Relaxed structures: In0.5Al0.1875Ga0.3125As/In0.875Ga0.125As0.125P0.875 on InP(001)

Each layer is strained to the substrate's lattice, and an alloy is one quasirandom cell.

A superlattice of the two layers (Al4As27Ga9In35P21), relaxed in r2SCAN:
96
Lattice="8.3226 0 0 0 8.3226 0 0 0 35.0123" pbc="T T T"
In 4.154 0.022 0.733
In 8.322 0.015 0.729
Ga 4.162 4.16 0.705
In 8.308 4.157 0.753
As 2.193 4.162 2.152
As 6.116 4.228 2.207
As 2.075 0.013 2.281
As 6.239 8.253 2.313
Al 6.201 6.209 3.682
In 2.124 2.131 3.774
In 6.204 2.115 3.756
In 2.119 6.206 3.76
As 8.197 6.134 5.122
As 4.288 6.244 5.24
As 8.32 2.189 5.269
As 4.17 2.08 5.382
Ga 8.279 4.204 6.637
In 8.284 8.284 6.646
Ga 4.198 4.199 6.651
Ga 4.203 8.287 6.663
As 2.078 4.277 7.941
As 2.188 8.217 8.049
As 6.238 4.174 8.058
As 6.136 0.005 8.166
In 2.117 2.12 9.448
Al 2.119 6.211 9.439
Ga 6.203 2.125 9.46
Al 6.211 6.217 9.453
As 0.004 6.244 10.704
As 8.213 2.077 10.839
As 4.167 6.131 10.837
As 4.27 2.188 10.965
In 8.288 4.207 12.334
In 8.272 8.274 12.347
Ga 4.207 4.206 12.367
In 4.208 8.278 12.358
As 2.175 4.17 13.738
As 2.074 8.316 13.838
As 6.158 4.295 13.87
As 6.246 8.19 13.992
In 2.097 2.111 15.336
In 6.233 2.119 15.333
In 2.095 6.212 15.363
Al 6.228 6.202 15.426
As 8.246 6.177 16.842
As 0.002 2.124 16.873
As 4.166 2.093 16.894
As 4.24 6.209 16.864
In 4.194 8.314 18.404
In 8.291 8.315 18.358
In 0.012 4.146 18.512
In 4.155 4.147 18.477
As 2.07 0.081 19.919
P 6.226 4.157 19.935
P 6.255 8.318 19.862
P 2.104 4.06 20
In 6.225 2.049 21.349
In 6.226 6.266 21.348
Ga 2.098 2.084 21.366
In 2.095 6.222 21.372
P 0.1 2.079 22.68
P 4.065 1.98 22.761
P 8.316 6.234 22.773
P 4.165 6.341 22.834
In 0.02 0.018 24.174
Ga 4.138 0.004 24.153
In 0.016 4.134 24.182
In 4.147 4.15 24.159
P 6.129 0.003 25.503
P 2.193 8.31 25.536
P 2.09 4.171 25.636
P 6.234 4.161 25.601
In 2.144 2.051 27.019
In 6.179 2.059 27.004
In 6.218 6.264 27.049
In 2.102 6.27 27.066
As 8.318 2.049 28.487
P 4.167 2.081 28.528
P 0.005 6.265 28.519
P 4.156 6.24 28.557
In 4.178 0.016 29.992
In 4.141 4.143 30.006
In 0.024 4.178 29.996
In 8.309 8.296 30.053
P 6.245 4.169 31.417
P 2.08 4.063 31.519
P 6.218 8.318 31.486
As 2.109 0.103 31.586
In 6.228 2.111 32.895
In 2.103 6.179 32.945
In 6.212 6.217 32.907
Ga 2.095 2.157 32.967
P 0.077 2.099 34.265
P 4.087 2.194 34.336
P 8.308 6.238 34.327
P 4.168 6.143 34.415
